Relaxed structures: amorphous La88Ti12 oxide

A learned potential made each cell by melting and quenching, and DFT then relaxed it at 0 K.

A cell of the glass, with its volume free (La34O61Ti5), relaxed in r2SCAN+rVV10:
100
Lattice="11.8192 0 0 0 11.8192 0 0 0 11.8192" pbc="T T T"
O 5.818 2.056 0.017
O 0.089 10.968 0.059
La 2.484 5.65 0.254
O 6.845 4.988 0.417
Ti 8.623 4.91 0.643
Ti 0.692 9.387 0.623
O 4.14 11.337 0.621
O 9.435 3.29 0.676
O 8.604 8.917 0.881
La 3.725 1.887 1.19
La 4.233 8.839 1.259
La 7.486 1.796 1.688
O 0.344 5.671 1.745
La 10.489 7.511 1.984
O 6.364 7.834 1.972
O 11.734 1.926 2.207
O 9.041 5.703 2.226
O 3.336 6.875 2.245
O 0.658 9.02 2.403
O 7.295 10.991 2.444
La 5.432 5.402 2.507
O 3.483 3.987 2.592
Ti 7.562 9.161 2.649
La 10.745 3.981 2.902
O 5.37 1.541 2.957
O 7.051 3.93 3.245
O 8.975 1.633 3.508
O 9.181 8.806 3.526
O 3.9 9.691 3.488
O 2.307 0.849 3.553
La 1.722 6.206 3.732
Ti 0.561 1.326 3.765
La 5.44 11.401 4.07
La 1.809 10.125 4.244
O 11.109 6.667 4.265
La 9.159 11.314 4.319
O 6.696 9.235 4.354
O 11.601 11.653 4.429
La 3.395 2.843 4.571
La 8.212 6.239 4.678
O 0.479 2.854 4.753
O 9.578 4.257 4.787
O 5.78 6.206 4.755
La 7.656 2.716 5.118
O 1.984 7.961 5.196
O 2.768 4.844 5.424
La 4.707 8.167 5.409
O 7.145 0.216 5.631
O 5.26 2.684 5.913
La 11.017 8.245 5.952
O 3.722 11.293 6.103
O 9.804 10.335 6.268
O 8.839 7.602 6.531
O 7.741 4.954 6.587
O 1.063 10.184 6.625
La 10.745 3.738 6.706
O 9.617 1.814 7.019
La 5.434 4.842 6.977
O 4.075 6.812 7.274
La 2.055 5.73 7.435
O 5.644 9.087 7.367
La 7.801 9.756 7.441
Ti 2.532 10.863 7.418
La 5.606 0.938 7.554
La 11.17 11.794 7.562
O 11.56 6.858 7.817
O 0.735 3.937 8.169
O 1.749 0.438 8.285
La 8.506 6.285 8.414
O 3.736 4.172 8.534
O 6.516 2.831 8.62
O 2.803 9.565 8.719
O 9.682 4.207 8.835
O 7.401 11.734 8.819
O 10.854 9.879 8.89
O 6.346 6.088 9.126
La 4.645 7.911 9.217
La 8.636 2.004 9.282
La 0.715 8.451 9.303
O 4.407 0.428 9.459
La 2.216 2.711 9.5
O 8.194 8.604 9.565
O 10.599 0.794 9.675
O 1.695 6.401 9.902
La 11.349 5.224 10.086
La 5.46 4.108 10.406
La 2.701 11.205 10.65
La 9.585 10.284 10.803
O 0.534 3.592 11.032
O 5.565 9.291 11.038
La 6.16 11.593 10.979
O 9.25 6.041 11.202
O 3.461 3.681 11.397
O 4.562 6.604 11.44
O 1.913 1.296 11.452
La 7.121 7.545 11.452
O 8.424 0.478 11.571
O 11.359 8.316 11.55
O 2.25 8.995 11.608
La 11.408 1.571 11.756

A cell of the glass, with its volume free (La34O59Ti4), relaxed in r2SCAN+rVV10:
97
Lattice="11.6169 0 0 0 11.6169 0 0 0 11.6169" pbc="T T T"
O 4.271 4.851 0.02
O 1.216 3.777 0.073
O 4.76 9.763 0.38
O 10.033 1.783 0.67
O 10.677 5.532 0.785
La 6.448 4.454 1.095
O 7.569 11.368 1.059
O 2.905 7.23 1.416
La 6.865 9.109 1.527
O 9.067 8.352 1.565
La 1.271 9.086 1.621
O 1.381 1.681 1.692
La 3.247 3.312 1.703
O 6.042 6.794 1.727
O 5.818 2.238 1.782
O 8.576 3.874 1.876
La 11.322 3.478 2.053
O 11.18 10.683 2.123
La 4.113 11.28 2.287
La 8.096 1.531 2.541
La 9.077 6.089 2.621
O 0.046 7.829 3.143
O 5.037 9.351 3.182
O 3.488 1.691 3.422
O 1.662 4.268 3.361
O 2.273 10.384 3.374
La 4.379 7.141 3.474
La 0.916 0.592 3.574
O 4.819 4.163 3.632
La 9.895 9.331 3.602
O 5.831 0.381 3.674
O 10.552 4.876 3.786
O 10.251 1.806 3.987
Ti 5.362 2.185 3.959
O 7.503 8.466 4.016
O 8.445 11.254 4.302
O 7.116 2.721 4.429
La 0.731 6.219 4.575
O 7.928 5.58 4.778
Ti 9.708 0.541 5.202
O 2.722 7.438 5.169
O 9.624 7.643 5.224
La 6.242 10.29 5.157
La 2.533 3.111 5.39
Ti 7.656 7.276 5.408
O 11.076 10.984 5.395
O 5.749 6.904 5.631
O 4.794 2.255 5.741
La 9.667 3.867 5.679
O 2.017 0.797 5.816
La 5.896 4.499 5.8
La 2.097 9.806 5.845
O 0.348 3.1 6.348
O 4.26 10.052 6.333
O 11.116 5.627 6.522
O 9.499 1.497 6.703
O 3.513 4.751 6.817
O 6.769 11.41 7.185
O 7.752 4.114 7.338
O 7.821 7.757 7.282
La 10.334 7.631 7.415
O 1.003 8.303 7.389
La 4.124 0.519 7.537
La 3.418 6.937 7.537
La 0.319 1.091 7.633
La 7.629 1.805 8.176
O 2.097 10.962 8.151
La 0.37 4.462 8.367
O 5.367 2.169 8.736
O 2.041 2.454 8.719
La 7.446 5.836 8.88
La 7.334 9.786 8.874
O 5.173 6.019 9.001
O 10.605 2.829 9.146
O 10.017 5.958 9.202
O 2.171 5.729 9.33
O 9.76 9.122 9.338
La 0.816 9.531 9.446
La 3.874 3.812 9.455
O 5.009 11.026 9.547
O 8.005 0.152 9.847
O 3.395 8.494 9.784
O 11.451 0.001 9.877
Ti 3.785 10.102 10.521
O 7.261 2.993 10.671
O 7.009 8.333 10.678
La 1.409 1.451 10.964
La 9.451 3.737 10.952
La 5.994 1.119 11.106
La 9.579 7.462 11.055
O 7.853 5.657 11.175
La 4.859 7.104 11.197
O 0.296 8.123 11.292
O 2.233 10.687 11.33
O 3.727 1.872 11.353
La 9.726 11.326 11.433
La 1.431 6.032 11.554

A cell of the glass, with its volume free (La34O61Ti5), relaxed in r2SCAN+rVV10:
100
Lattice="11.7714 0 0 0 11.7714 0 0 0 11.7714" pbc="T T T"
La 0.217 6.509 0.05
O 3.044 4.075 0.371
O 1.008 8.628 0.414
O 4.98 11.753 0.432
La 4.193 6.033 0.549
O 11.453 11.47 0.794
O 1.818 1.651 0.86
La 7.302 0.69 0.954
O 6.51 2.964 1.123
O 4.113 8.42 1.11
La 4.168 2.323 1.348
La 8.771 4.254 1.41
O 10.642 2.289 1.46
La 8.588 8.834 1.588
O 2.456 10.746 1.573
Ti 1.146 0.213 1.722
O 10.818 5.381 1.749
La 0.899 3.711 1.765
O 2.011 6.093 2.003
O 8.148 6.701 2.284
O 7.085 10.452 2.25
La 4.796 10.243 2.465
O 5.085 5.104 2.609
La 2.09 8.376 2.674
O 8.176 1.261 2.939
O 5.104 0.769 3.309
O 3.013 2.888 3.289
O 0.696 0.389 3.497
O 0.035 8.119 3.585
La 10.203 2.059 3.849
La 6.307 2.945 3.911
O 8.726 4.035 3.85
La 10.241 6.394 3.886
La 6.372 6.747 3.918
O 0.202 3.625 4.05
La 3.143 5.163 3.962
O 9.229 9.456 4.05
O 3.906 7.423 4.158
O 3.112 10.241 4.227
La 7.708 11.275 4.467
La 3.234 0.933 4.706
La 11.386 10.149 4.652
O 6.298 9.111 5.002
O 9.926 0.167 5.2
O 6.097 4.897 5.306
O 8.27 6.657 5.349
O 7.518 1.946 5.621
O 4.657 2.483 5.814
La 4.1 8.997 5.944
O 10.727 5.418 5.973
O 2.474 5.09 6.219
La 8.359 4.327 6.328
La 0.636 3.638 6.382
La 8.286 8.63 6.456
O 10.725 8.145 6.629
O 4.166 11.469 6.661
O 0.077 10.836 6.908
La 4.67 4.532 7.141
La 6.084 1.172 7.233
O 1.756 8.732 7.162
O 7.786 11.166 7.162
O 10.141 2.78 7.29
La 9.996 0.417 7.5
Ti 10.79 6.374 7.544
O 4.409 7.096 7.553
O 1.619 1.93 7.702
Ti 0.11 9.126 7.895
La 2.183 11.539 7.948
O 6.676 3.481 8.065
O 0.18 5.056 8.247
O 9.242 5.813 8.228
La 2.19 6.511 8.367
O 7.336 8.298 8.491
O 9.979 10.008 8.79
O 3.305 4.531 9.027
O 11.646 7.536 8.986
O 1.045 9.993 9.42
La 5.293 7.831 9.534
La 10.392 3.641 9.602
La 7.645 10.421 9.622
O 6.527 0.776 9.738
O 4.992 10.244 9.765
O 2.979 0.288 10.042
O 11.065 1.333 10.121
La 2.26 2.86 10.133
La 8.395 6.932 10.267
Ti 4.8 0.334 10.43
La 6.607 3.486 10.387
O 3.095 7.375 10.368
O 4.578 2.242 10.648
O 6.08 5.858 10.632
O 8.812 4.804 10.903
La 11.045 9.838 10.898
O 0.358 4.192 11.022
La 2.822 9.643 11.164
O 8.784 2.221 11.32
O 7.367 8.782 11.294
O 9.095 11.324 11.561
Ti 10.243 1.143 11.708
O 10.062 7.844 11.672

A cell of the glass, with its volume free (La34O61Ti5), relaxed in r2SCAN+rVV10:
100
Lattice="11.7318 0 0 0 11.7318 0 0 0 11.7318" pbc="T T T"
Ti 11.334 0.095 0.141
La 4.914 3.154 0.531
O 1.206 11.178 0.511
La 9.42 2.696 0.65
O 2.789 2.064 0.727
O 11.434 4.629 0.78
O 2.778 5.156 0.775
O 10.284 7.626 0.925
O 3.814 8.053 0.87
O 7.198 10.025 1.159
O 10.398 10.566 1.341
O 7.088 2.375 1.44
La 0.472 8.918 1.533
O 3.914 11.248 1.754
La 6.158 0.234 1.939
O 11.076 1.187 1.874
La 4.81 6.052 2.127
La 9.176 5.895 2.19
La 1.872 1.055 2.616
La 1.282 5.461 2.622
O 4.767 3.516 2.773
O 9.3 3.533 2.855
La 3.694 9.335 2.976
O 6.955 5.33 3.051
O 1.438 10.58 3.056
Ti 10.252 11.567 3.051
O 5.678 7.956 3.299
O 8.5 0.123 3.436
O 1.492 7.826 3.43
La 7.117 3.12 3.637
O 10.95 5.639 3.701
La 7.664 9.451 3.651
O 1.413 3.35 3.761
O 8.611 7.423 3.863
O 3.408 5.769 3.953
O 10.374 9.91 4
O 5.507 10.666 4.003
O 11.109 0.681 4.506
La 10.821 3.21 4.536
O 5.473 1.493 4.768
La 3.575 3.563 4.869
O 2.83 0.819 4.966
La 6.615 6.538 5.029
La 0.756 10.263 5.151
Ti 4.461 11.605 5.224
La 10.381 7.153 5.375
O 3.248 9.904 5.529
O 8.604 2.644 5.687
La 2.634 7.275 5.721
O 6.023 4.374 6.109
O 8.175 9.555 6.144
La 9.281 11.567 6.114
O 10.805 4.926 6.356
O 0.467 8.265 6.394
O 4.978 7.426 6.531
O 2.758 5.18 6.634
O 8.436 6.492 6.567
La 6.347 2.031 6.834
O 4.98 11.658 6.968
O 3.78 2.633 7.22
O 11.323 11.172 7.255
La 2.036 0.748 7.365
O 0.412 2.275 7.468
La 8.805 4.352 7.464
La 0.8 4.49 7.799
O 8.282 0.976 7.987
La 4.912 5.681 8.008
La 4.225 9.399 8.035
La 7.935 8.15 8.221
O 2.546 7.782 8.379
O 2.3 10.676 8.749
La 0.46 9.155 8.779
La 10.468 1.32 9.012
Ti 3.986 2.779 8.989
O 7.255 5.523 8.961
O 5.78 2.494 9.139
O 10.301 3.829 9.105
O 10.015 7.991 9.214
O 5.228 7.579 9.42
O 2.672 1.696 9.575
O 3.557 4.395 9.659
O 7.592 9.856 9.715
La 6.912 0.334 9.938
O 0.969 5.425 9.906
O 4.899 10.399 10.087
O 10.968 10.849 10.329
La 2.793 6.823 10.643
La 10.718 6.193 10.749
Ti 7.26 5.72 10.784
O 8.888 0.807 11.048
O 11.529 1.767 11.046
O 0.879 8.052 11.043
O 7.776 7.407 11.102
La 3.23 11.643 11.121
La 1.395 3.515 11.288
La 5.762 8.747 11.391
La 9.179 9.467 11.361
O 5.334 0.985 11.567
O 8.623 4.847 11.604
O 5.694 5.454 11.638

A cell of the glass, with its volume free (La34O59Ti4), relaxed in r2SCAN+rVV10:
97
Lattice="11.6171 0 0 0 11.6171 0 0 0 11.6171" pbc="T T T"
O 10.512 6.476 0.002
La 1.808 11.009 0.053
O 10.847 0.043 0.251
La 0.943 5.01 0.292
O 8.275 2.705 0.384
O 3.03 3.864 0.467
O 6.114 10.097 0.507
O 7.409 6.075 0.591
O 0.44 8.92 0.614
O 8.92 9.115 0.629
Ti 7.862 10.58 0.618
La 5.164 5.047 0.819
La 10.637 2.098 1.435
O 3.183 0.598 1.639
La 5.418 0.809 1.717
O 3.006 9.311 1.681
Ti 1.602 8.192 1.797
La 9.161 6.942 1.881
O 8.26 0.081 2.007
O 9.621 4.615 2.019
O 1.905 6.418 2.035
O 0.62 3.584 2.348
La 10.682 10.168 2.252
O 5.425 3.237 2.351
La 5.261 8.557 2.429
La 2.703 2.692 2.643
La 7.854 3.132 2.709
O 0.431 0.302 2.872
O 5.055 6.244 3.064
O 7.506 8.608 3.079
O 0.891 8.762 3.343
O 5.239 10.801 3.39
O 9.834 2.309 3.844
La 2.725 10.705 3.913
O 10.054 6.876 4.056
La 10.792 4.632 4.163
La 7.655 10.99 4.239
O 3.153 4.118 4.307
La 2.744 6.41 4.327
O 9.987 10.147 4.386
O 6.825 1.657 4.456
O 8.022 4.663 4.588
O 3.76 8.528 4.649
La 5.545 4.606 4.76
O 3.16 1.277 4.875
La 7.934 7.481 5.046
La 11.116 0.613 5.16
La 11.437 8.418 5.608
O 0.838 6.152 5.657
O 1.053 10.498 5.669
O 6.854 9.541 5.936
O 8.899 0.359 6.116
La 8.356 2.62 6.179
La 5.18 0.963 6.287
O 6.271 6.505 6.3
La 2.381 3.058 6.403
O 10.492 3.778 6.422
O 3.647 5.389 6.582
O 6.247 3.436 6.715
O 9.404 8.034 6.802
La 4.904 8.526 6.781
O 0.736 1.404 7.097
O 4.045 10.665 7.349
La 9.355 5.73 7.531
O 3.962 2.235 7.719
La 8.223 10.32 7.741
O 0.994 8.379 7.819
La 1.79 6.131 7.931
La 1.728 10.87 7.909
O 6.605 0.498 8.175
La 5.61 5.135 8.18
La 11.192 2.827 8.66
O 8.81 3.532 8.732
O 1.778 3.852 8.722
O 4.089 7.101 8.746
O 6.333 9.162 8.845
O 11.056 5.783 8.879
O 9.92 0.719 8.957
O 7.769 6.18 9.216
O 9.472 9.417 9.567
La 4.999 10.939 9.654
O 0.287 10.46 9.787
O 2.673 0.508 9.905
La 7.344 1.978 9.908
La 11.353 8.055 9.945
La 3.505 2.657 10.028
O 5.559 3.995 10.224
Ti 10.193 11.094 10.186
O 3.151 9.459 10.25
Ti 3.532 7.71 10.362
O 1.953 6.806 10.541
La 7.223 7.913 10.532
O 8.154 11.412 10.678
La 9.037 4.729 10.947
O 5.364 1.192 10.992
O 11.133 3.326 11.083
O 4.885 7.353 11.551

A cell of the glass, with its volume free (La34O61Ti5), relaxed in r2SCAN+rVV10:
100
Lattice="11.9238 0 0 0 11.9238 0 0 0 11.9238" pbc="T T T"
La 8.084 6.938 0.114
O 0.646 9.434 0.054
O 0.887 3.661 0.185
O 2.832 1.691 0.43
O 10.388 5.252 0.522
La 1.665 11.46 0.543
Ti 11.087 3.597 0.691
O 11.243 0.254 0.784
O 5.594 6.776 1.024
La 10.205 9.988 0.953
O 7.343 4.665 1.11
O 7.783 9.087 1.105
O 7.018 0.551 1.163
La 8.122 2.452 1.152
La 0.331 7.267 1.243
O 4.348 4.316 1.61
O 2.731 7.288 1.925
Ti 5.872 5.233 1.953
O 4.962 10.214 2.083
O 10.601 2.858 2.269
La 2.373 2.98 2.341
O 0.847 5.266 2.661
O 11.569 8.84 2.71
O 1.663 0.398 2.769
La 7.364 10.847 2.842
La 4.557 8.032 3.039
O 9.733 11.103 3.076
La 11.35 0.861 3.55
O 7.634 1.899 3.647
O 6.079 5.988 3.62
La 3.614 11.472 3.728
O 8.795 4.616 3.764
O 3.91 2.065 4.019
O 0.909 2.692 4.239
La 11.23 4.496 4.154
La 1.489 7.061 4.228
O 3.009 9.34 4.176
O 8.122 9.027 4.329
O 10.648 6.862 4.597
Ti 8.356 3.171 4.703
La 10.603 9.492 4.699
La 8.324 6.768 4.833
O 6.084 11.254 4.788
O 3.575 6.799 5.133
O 9.985 2.588 5.383
La 5.738 1.498 5.51
O 11.604 11.568 5.605
O 6.93 3.582 5.791
La 5.264 5.396 5.783
La 2.335 2.147 5.925
O 0.84 5.342 5.929
O 0.66 8.487 5.948
O 3.48 0.094 6.13
O 6.519 7.334 6.348
La 7.111 9.708 6.386
La 2.88 9.16 6.503
O 9.314 5.235 6.754
O 9.374 8.419 6.85
O 3.884 3.731 6.905
La 11.159 6.936 7
La 10.659 3.022 7.67
O 5.051 9.525 7.662
O 6.037 1.196 7.81
O 0.94 1.897 7.802
La 2.261 5.279 7.836
La 0.086 11.627 7.857
O 3.01 7.384 8.117
O 8.302 10.742 8.086
Ti 8.178 5.109 8.193
O 6.311 5.333 8.221
O 2.017 10.436 8.301
La 4.243 11.548 8.649
O 8.413 3.411 8.657
O 0.122 4.64 8.72
La 5.399 7.509 8.738
O 10.323 1.133 8.977
La 5.423 3.249 9.006
O 11.513 8.094 9.069
La 7.877 0.688 9.329
La 9.251 8.996 9.287
O 8.952 6.224 9.422
O 3.889 1.643 9.734
O 3.43 4.492 9.863
La 1.923 8.822 10.095
La 1.894 2.567 10.233
O 7.104 8.214 10.244
La 11.178 6.052 10.313
O 6.071 11.367 10.296
O 0.62 0.457 10.391
O 4.143 7.864 10.72
O 9.701 11.139 10.723
Ti 10.811 0.687 10.928
O 6.596 2.369 10.91
O 1.367 6.693 11.098
O 3.47 10.718 11.063
O 10.136 2.447 11.46
O 10.091 7.906 11.662
La 5.594 9.517 11.693
La 5.042 0.971 11.831
La 3.425 5.947 11.835
